Relaxed structures from a DFT study of WCl6 adsorbed on amorphous HfO2 with 6.7 OH per nm²

They can include metastable forms and reference structures, such as a clean host or a free molecule. Learned potentials proposed many of the starting structures, and made any amorphous part.

A slab (Cl6H14Hf28O63W), relaxed in r2SCAN+rVV10 with the first 49 atoms held:
112
Lattice="11.0452 0 0 -0.3012 10.8186 0 0 0 34" pbc="T T F"
H 3.936 6.808 5
O 4.146 7.473 5.655
H 0.503 1.544 6.021
H 2.618 3.776 6.006
O 1.034 0.885 6.479
O 1.971 3.436 6.627
H 6.892 8.544 6.691
O 1.544 9.102 6.869
O 9.528 8.735 7.066
Hf 3.057 7.979 7.209
H 4.377 10.627 7.22
O 2.018 6.307 7.3
O 4.565 9.685 7.311
O 6.901 8.257 7.61
Hf -0.088 9.996 7.559
O 10.165 4.413 7.75
Hf 2.333 1.742 7.914
O 4.261 1.958 7.916
Hf 1.026 4.792 7.981
H 6.879 6.044 7.958
O 9.872 0.572 8.287
O 6.962 5.309 8.578
O 7.571 2.533 8.751
Hf 8.725 8.243 8.782
O 1.72 0.124 8.932
Hf 5.617 9.168 9.042
O 1.548 3.061 9.13
Hf 8.717 4.309 9.109
O 3.958 7.954 9.117
Hf 5.618 2.347 9.356
O 9.403 6.454 9.389
O 10.53 9.066 9.431
O 5.564 0.263 9.567
Hf 8.797 1.012 9.78
O 7.66 9.826 9.836
O 0.983 5.385 9.872
O 5.046 4.194 9.951
O 6.887 7.56 9.973
O 9.74 2.813 10.215
Hf 6.206 5.764 10.69
O 1.466 8.172 10.661
Hf 0.733 10.249 10.7
Hf -0.152 6.857 10.828
Hf 0.517 3.438 10.92
O 7.726 4.499 10.956
O 4.279 2.079 11.061
O 6.846 1.814 11.203
Hf 3.387 7.977 11.179
O 5.192 9.052 11.168
O 9.955 0.177 11.25
O 0.988 1.482 11.341
O 4.181 6.125 11.343
O 2.792 10.174 11.539
Hf 5.183 0.304 11.641
O 10.298 5.049 11.579
Hf 4.029 3.977 11.791
O 9.408 8.116 11.821
Hf 7.379 8.668 11.786
O 2.072 3.937 12.153
O 6.831 6.848 12.488
Hf 7.454 3.14 12.606
O 5.778 4.329 12.613
O 6.694 10.431 12.565
O 0.448 9.909 12.723
O 0.417 6.862 12.902
Hf 10.739 1.066 12.964
O 10.944 3.156 13.172
O 8.818 1.74 13.326
O 2.997 8.141 13.263
O 4.375 0.227 13.494
Hf 10.255 5.144 13.561
O 8.285 4.776 13.668
Hf 2.241 10.113 13.738
H 5.663 5.233 13.781
Hf 10.151 8.615 13.758
O 7.899 8.686 13.947
O 6.495 1.889 14.024
O 3.86 2.959 14.045
O 3.182 5.315 13.996
O 1.511 1.248 14.071
Hf 1.816 3.308 14.107
Hf 7.863 0.147 14.239
O 9.592 10.512 14.295
Hf 7.558 6.598 14.437
Hf 1.869 6.852 14.378
O 9.572 6.824 14.615
O 5.721 5.674 14.715
O 0.768 5.013 14.81
O 0.971 8.653 14.873
Hf 4.836 1.459 15.026
O 6.296 0.02 15.648
Hf 4.141 4.792 15.661
O 3.058 10.798 15.684
O 2.49 3.5 16.167
O 2.916 6.465 16.23
H 5.848 10.156 16.32
H 2.744 0.042 16.421
O 5.233 3.087 16.351
H 6.174 3.31 16.529
O 7.499 7.579 16.472
Cl 7.918 4.659 16.587
H 1.798 3.889 16.715
Cl 8.505 10.353 17.011
H 2.853 6.934 17.065
H 6.145 5.33 17.391
O 5.187 5.621 17.424
H 5.209 6.575 17.61
Cl 10.163 7.655 17.855
W 7.982 8.275 18.018
Cl 5.627 8.908 18.169
Cl 7.515 6.498 19.354
Cl 8.281 9.523 19.986

A slab (Cl6H14Hf28O63W), relaxed in r2SCAN+rVV10 with the first 49 atoms held:
112
Lattice="11.0452 0 0 -0.3012 10.8186 0 0 0 34" pbc="T T F"
H 3.936 6.808 5
O 4.146 7.473 5.655
H 0.503 1.544 6.021
H 2.618 3.776 6.006
O 1.034 0.885 6.479
O 1.971 3.436 6.627
H 6.892 8.544 6.691
O 1.544 9.102 6.869
O 9.528 8.735 7.066
Hf 3.057 7.979 7.209
H 4.377 10.627 7.22
O 2.018 6.307 7.3
O 4.565 9.685 7.311
O 6.901 8.257 7.61
Hf -0.088 9.996 7.559
O 10.165 4.413 7.75
Hf 2.333 1.742 7.914
O 4.261 1.958 7.916
Hf 1.026 4.792 7.981
H 6.879 6.044 7.958
O 9.872 0.572 8.287
O 6.962 5.309 8.578
O 7.571 2.533 8.751
Hf 8.725 8.243 8.782
O 1.72 0.124 8.932
Hf 5.617 9.168 9.042
O 1.548 3.061 9.13
Hf 8.717 4.309 9.109
O 3.958 7.954 9.117
Hf 5.618 2.347 9.356
O 9.403 6.454 9.389
O 10.53 9.066 9.431
O 5.564 0.263 9.567
Hf 8.797 1.012 9.78
O 7.66 9.826 9.836
O 0.983 5.385 9.872
O 5.046 4.194 9.951
O 6.887 7.56 9.973
O 9.74 2.813 10.215
Hf 6.206 5.764 10.69
O 1.466 8.172 10.661
Hf 0.733 10.249 10.7
Hf -0.152 6.857 10.828
Hf 0.517 3.438 10.92
O 7.726 4.499 10.956
O 4.279 2.079 11.061
O 6.846 1.814 11.203
Hf 3.387 7.977 11.179
O 5.192 9.052 11.168
O 9.949 0.169 11.252
O 0.98 1.47 11.327
O 4.174 6.112 11.324
Hf 5.18 0.305 11.646
O 10.285 5.034 11.575
O 2.79 10.177 11.557
Hf 4.028 4.01 11.765
O 9.407 8.106 11.844
Hf 7.407 8.681 11.762
O 2.094 3.855 12.164
O 6.765 6.853 12.456
O 6.72 10.445 12.495
Hf 7.449 3.116 12.61
O 5.758 4.275 12.647
O 0.434 9.89 12.733
O 0.435 6.833 12.895
Hf 10.758 1.052 12.964
O -0.085 3.131 13.18
O 3.052 8.096 13.234
O 8.834 1.739 13.296
O 4.44 0.128 13.536
Hf 10.247 5.121 13.554
Hf 2.252 10.073 13.743
O 8.268 4.696 13.796
H 5.732 4.997 13.943
Hf 10.178 8.613 13.863
O 7.856 8.707 13.937
O 6.481 1.837 13.982
O 3.239 5.203 13.982
O 1.543 1.21 14.057
Hf 1.83 3.275 14.143
Hf 7.887 0.135 14.172
O 3.874 2.87 14.324
Hf 7.491 6.608 14.335
Hf 1.94 6.784 14.334
O 9.589 10.529 14.334
O 9.488 6.788 14.489
O 0.779 5.006 14.765
O 1.056 8.611 14.83
O 5.826 5.443 14.873
Hf 4.914 1.316 15.099
Hf 4.132 4.62 15.726
O 3.094 10.705 15.696
O 6.571 0.087 15.79
O 2.349 3.541 16.23
O 2.974 6.419 16.159
O 7.364 7.171 16.386
O 5.181 2.881 16.517
H 2.517 10.709 16.466
H 6.439 10.351 16.581
H 1.669 4.029 16.709
Cl 9.873 8.748 16.82
H 2.768 6.791 17.02
H 5.901 2.95 17.152
Cl 9.998 5.891 17.379
O 4.733 5.238 17.711
H 4.799 6.174 18.012
W 8.17 7.354 17.961
H 5.604 4.911 18.073
Cl 7.558 9.721 18.232
Cl 7.517 4.978 18.549
Cl 5.98 7.48 19.09
Cl 9.181 7.558 20.026

A slab (Cl6H14Hf28O63W), relaxed in r2SCAN+rVV10 with the first 49 atoms held:
112
Lattice="11.0452 0 0 -0.3012 10.8186 0 0 0 34" pbc="T T F"
H 3.936 6.808 5
O 4.146 7.473 5.655
H 0.503 1.544 6.021
H 2.618 3.776 6.006
O 1.034 0.885 6.479
O 1.971 3.436 6.627
H 6.892 8.544 6.691
O 1.544 9.102 6.869
O 9.528 8.735 7.066
Hf 3.057 7.979 7.209
H 4.377 10.627 7.22
O 2.018 6.307 7.3
O 4.565 9.685 7.311
O 6.901 8.257 7.61
Hf -0.088 9.996 7.559
O 10.165 4.413 7.75
Hf 2.333 1.742 7.914
O 4.261 1.958 7.916
Hf 1.026 4.792 7.981
H 6.879 6.044 7.958
O 9.872 0.572 8.287
O 6.962 5.309 8.578
O 7.571 2.533 8.751
Hf 8.725 8.243 8.782
O 1.72 0.124 8.932
Hf 5.617 9.168 9.042
O 1.548 3.061 9.13
Hf 8.717 4.309 9.109
O 3.958 7.954 9.117
Hf 5.618 2.347 9.356
O 9.403 6.454 9.389
O 10.53 9.066 9.431
O 5.564 0.263 9.567
Hf 8.797 1.012 9.78
O 7.66 9.826 9.836
O 0.983 5.385 9.872
O 5.046 4.194 9.951
O 6.887 7.56 9.973
O 9.74 2.813 10.215
Hf 6.206 5.764 10.69
O 1.466 8.172 10.661
Hf 0.733 10.249 10.7
Hf -0.152 6.857 10.828
Hf 0.517 3.438 10.92
O 7.726 4.499 10.956
O 4.279 2.079 11.061
O 6.846 1.814 11.203
Hf 3.387 7.977 11.179
O 5.192 9.052 11.168
O 9.98 0.16 11.245
O 0.99 1.48 11.344
O 4.173 6.112 11.327
O 2.799 10.169 11.547
Hf 5.164 0.303 11.636
O 10.301 5.036 11.6
Hf 4.022 4.005 11.762
O 9.406 8.091 11.793
Hf 7.382 8.698 11.751
O 2.086 3.869 12.166
O 6.736 6.886 12.471
O 6.689 10.456 12.504
Hf 7.478 3.128 12.606
O 5.766 4.242 12.607
O 0.455 9.9 12.728
O 0.392 6.869 12.921
Hf 10.796 1.063 12.985
O 8.855 1.709 13.197
O -0.073 3.15 13.244
O 3.02 8.105 13.243
O 4.41 0.188 13.516
Hf 10.227 5.148 13.587
O 8.281 4.693 13.805
Hf 10.163 8.588 13.754
O 7.948 8.765 13.844
Hf 2.255 10.078 13.752
H 5.791 4.874 13.923
O 3.201 5.192 14.022
O 1.579 1.223 14.071
O 6.561 1.863 14.085
Hf 7.926 0.14 14.156
Hf 1.865 3.335 14.175
O 3.898 2.859 14.333
Hf 7.422 6.695 14.383
Hf 1.935 6.797 14.383
O 9.641 10.521 14.383
O 9.462 6.834 14.623
O 0.748 5.05 14.829
O 5.879 5.315 14.841
O 0.994 8.617 14.866
Hf 4.936 1.319 15.094
O 3.155 10.628 15.696
O 6.207 10.665 15.677
Hf 4.2 4.662 15.815
O 6.649 7.644 15.969
H 6.109 9.733 15.951
Cl 8.822 2.228 16.233
O 2.979 6.461 16.166
O 2.361 3.585 16.262
H 2.642 10.54 16.503
O 5.093 2.801 16.613
H 6.075 7.132 16.56
H 1.688 4.129 16.689
H 3.176 6.908 16.993
Cl 0.608 0.848 17.063
H 5.675 2.815 17.377
O 4.919 5.527 17.497
Cl 8.625 10.099 17.645
H 5.587 5.157 18.076
W 9.743 1.338 18.171
Cl 10.542 3.452 18.628
Cl 7.743 1.856 19.235
Cl 10.576 0.59 20.16

A slab (Cl6H14Hf28O63W), relaxed in r2SCAN+rVV10 with the first 49 atoms held:
112
Lattice="11.0452 0 0 -0.3012 10.8186 0 0 0 34" pbc="T T F"
H 3.936 6.808 5
O 4.146 7.473 5.655
H 0.503 1.544 6.021
H 2.618 3.776 6.006
O 1.034 0.885 6.479
O 1.971 3.436 6.627
H 6.892 8.544 6.691
O 1.544 9.102 6.869
O 9.528 8.735 7.066
Hf 3.057 7.979 7.209
H 4.377 10.627 7.22
O 2.018 6.307 7.3
O 4.565 9.685 7.311
O 6.901 8.257 7.61
Hf -0.088 9.996 7.559
O 10.165 4.413 7.75
Hf 2.333 1.742 7.914
O 4.261 1.958 7.916
Hf 1.026 4.792 7.981
H 6.879 6.044 7.958
O 9.872 0.572 8.287
O 6.962 5.309 8.578
O 7.571 2.533 8.751
Hf 8.725 8.243 8.782
O 1.72 0.124 8.932
Hf 5.617 9.168 9.042
O 1.548 3.061 9.13
Hf 8.717 4.309 9.109
O 3.958 7.954 9.117
Hf 5.618 2.347 9.356
O 9.403 6.454 9.389
O 10.53 9.066 9.431
O 5.564 0.263 9.567
Hf 8.797 1.012 9.78
O 7.66 9.826 9.836
O 0.983 5.385 9.872
O 5.046 4.194 9.951
O 6.887 7.56 9.973
O 9.74 2.813 10.215
Hf 6.206 5.764 10.69
O 1.466 8.172 10.661
Hf 0.733 10.249 10.7
Hf -0.152 6.857 10.828
Hf 0.517 3.438 10.92
O 7.726 4.499 10.956
O 4.279 2.079 11.061
O 6.846 1.814 11.203
Hf 3.387 7.977 11.179
O 5.192 9.052 11.168
O 9.954 0.176 11.251
O 0.987 1.482 11.341
O 4.181 6.124 11.342
O 2.792 10.173 11.539
Hf 5.184 0.304 11.641
O 10.299 5.048 11.579
Hf 4.029 3.978 11.789
O 9.408 8.116 11.821
Hf 7.38 8.668 11.785
O 2.073 3.933 12.153
O 6.83 6.848 12.488
Hf 7.454 3.139 12.606
O 5.778 4.327 12.613
O 6.694 10.431 12.565
O 0.448 9.908 12.723
O 0.417 6.862 12.902
Hf 10.74 1.066 12.964
O 10.944 3.156 13.173
O 8.819 1.739 13.326
O 2.997 8.14 13.262
O 4.375 0.228 13.494
Hf 10.254 5.143 13.561
O 8.285 4.776 13.669
Hf 2.241 10.112 13.738
H 5.662 5.231 13.78
Hf 10.152 8.614 13.758
O 7.899 8.686 13.947
O 6.495 1.887 14.025
O 3.181 5.312 13.992
O 1.513 1.247 14.071
O 3.861 2.96 14.055
Hf 1.816 3.308 14.109
Hf 7.864 0.145 14.239
O 9.593 10.511 14.295
Hf 7.557 6.597 14.437
Hf 1.871 6.851 14.377
O 9.57 6.823 14.615
O 5.721 5.672 14.714
O 0.768 5.013 14.81
O 0.971 8.652 14.872
Hf 4.838 1.455 15.028
O 6.299 0.017 15.648
Hf 4.142 4.784 15.657
O 3.06 10.794 15.683
O 2.485 3.502 16.17
O 2.92 6.461 16.227
H 5.853 10.153 16.323
H 2.749 0.033 16.423
O 5.235 3.081 16.355
H 6.175 3.304 16.535
O 7.495 7.579 16.471
Cl 7.917 4.658 16.589
H 1.795 3.896 16.715
Cl 8.511 10.349 17.011
H 2.857 6.929 17.063
H 6.145 5.322 17.389
O 5.185 5.611 17.424
H 5.206 6.566 17.608
Cl 10.16 7.642 17.848
W 7.982 8.272 18.017
Cl 5.631 8.915 18.172
Cl 7.509 6.496 19.353
Cl 8.294 9.515 19.986

A slab (Cl6H14Hf28O63W), relaxed in r2SCAN+rVV10 with the first 49 atoms held:
112
Lattice="11.0452 0 0 -0.3012 10.8186 0 0 0 34" pbc="T T F"
H 3.936 6.808 5
O 4.146 7.473 5.655
H 0.503 1.544 6.021
H 2.618 3.776 6.006
O 1.034 0.885 6.479
O 1.971 3.436 6.627
H 6.892 8.544 6.691
O 1.544 9.102 6.869
O 9.528 8.735 7.066
Hf 3.057 7.979 7.209
H 4.377 10.627 7.22
O 2.018 6.307 7.3
O 4.565 9.685 7.311
O 6.901 8.257 7.61
Hf -0.088 9.996 7.559
O 10.165 4.413 7.75
Hf 2.333 1.742 7.914
O 4.261 1.958 7.916
Hf 1.026 4.792 7.981
H 6.879 6.044 7.958
O 9.872 0.572 8.287
O 6.962 5.309 8.578
O 7.571 2.533 8.751
Hf 8.725 8.243 8.782
O 1.72 0.124 8.932
Hf 5.617 9.168 9.042
O 1.548 3.061 9.13
Hf 8.717 4.309 9.109
O 3.958 7.954 9.117
Hf 5.618 2.347 9.356
O 9.403 6.454 9.389
O 10.53 9.066 9.431
O 5.564 0.263 9.567
Hf 8.797 1.012 9.78
O 7.66 9.826 9.836
O 0.983 5.385 9.872
O 5.046 4.194 9.951
O 6.887 7.56 9.973
O 9.74 2.813 10.215
Hf 6.206 5.764 10.69
O 1.466 8.172 10.661
Hf 0.733 10.249 10.7
Hf -0.152 6.857 10.828
Hf 0.517 3.438 10.92
O 7.726 4.499 10.956
O 4.279 2.079 11.061
O 6.846 1.814 11.203
Hf 3.387 7.977 11.179
O 5.192 9.052 11.168
O 9.948 0.184 11.271
O 0.993 1.493 11.356
O 4.189 6.145 11.368
O 10.283 5.049 11.607
O 2.776 10.174 11.585
Hf 5.163 0.317 11.664
Hf 7.404 8.723 11.736
Hf 4.042 3.938 11.814
O 9.418 8.119 11.787
O 2.062 4.093 12.153
O 6.808 6.885 12.443
O 6.7 10.469 12.5
Hf 7.43 3.163 12.605
O 5.789 4.375 12.629
O 0.427 9.909 12.732
O 0.407 6.864 12.93
Hf 10.744 1.065 12.999
O -0.058 3.15 13.193
O 8.819 1.769 13.335
O 3.072 8.068 13.283
O 4.452 0.08 13.562
O 3.83 2.748 13.606
Hf 10.238 5.153 13.592
Hf 10.135 8.622 13.75
O 8.26 4.75 13.814
Hf 2.234 10.112 13.77
O 7.952 8.764 13.854
O 6.435 1.917 13.964
O 1.531 1.203 14.07
Hf 1.888 3.311 14.064
H 4.742 8.004 14.072
Hf 7.831 0.19 14.183
H 5.732 4.964 14.151
O 3.242 5.153 14.343
Hf 7.404 6.704 14.324
Hf 1.909 6.812 14.408
O 9.573 10.542 14.393
O 9.457 6.843 14.565
O 5.518 8.099 14.671
O 0.787 5.001 14.831
O 0.994 8.617 14.861
Hf 4.716 1.558 14.967
O 5.876 5.437 15.032
H 5.127 8.124 15.559
O 3.081 10.781 15.698
O 6.465 0.249 15.768
O 2.934 2.971 15.929
Hf 4.127 4.892 16.112
O 3.091 6.828 16.164
O 5.37 3.144 16.296
H 6.316 3.323 16.258
H 2.764 0.055 16.43
H 6.006 10.359 16.406
H 2.549 2.887 16.815
Cl 7.721 7.63 16.834
H 2.985 7.336 16.974
O 5.385 6.001 17.568
Cl 4.882 8.851 17.949
Cl 2.945 4.607 18.296
W 6.216 7.018 18.717
Cl 7.741 5.438 19.294
Cl 7.471 8.648 19.836
Cl 4.853 6.671 20.454
